Relaxed point defects in GdCs5O4 (P21/m)

Each is one defect in a periodic cell, named by the atoms that it adds and removes. Nearby atoms may have rearranged, and its site needn't be the most stable one. Unless it was free, the lattice is the bulk crystal's, which may come from another functional.

One interstitial O atom (Cs10Gd2O9, net moment 14 μB), relaxed in r2SCAN with the lattice free:
21
Lattice="-7.585 -0.0886 0.0334 4.1721 0.1035 -6.467 8.2011 -11.8219 -12.8326" pbc="T T T"
O 9.434 -10.528 -17.461
Cs 4.435 -10.829 -16.105
Cs 7.986 -8.807 -15.455
O 4.724 -8.905 -14.036
Cs 2.7 -6.852 -12.784
Cs 2.725 -10.806 -12.715
O 0.459 -8.891 -12.395
Gd 5.872 -8.886 -12.175
O 5.158 -7.221 -10.947
Cs 0.312 -7.046 -9.706
Cs 4.559 -4.758 -9.532
O -0.153 -4.539 -8.336
Gd -0.977 -3.052 -7.014
O 4.204 -2.946 -6.887
Cs 1.984 -0.922 -6.538
Cs 2.019 -5.166 -6.446
O -2.845 -4.367 -6.426
O 0.268 -2.89 -5.256
Cs -3.245 -2.954 -3.824
Cs 0.372 -0.991 -3.097
O -4.733 -1.328 -1.691
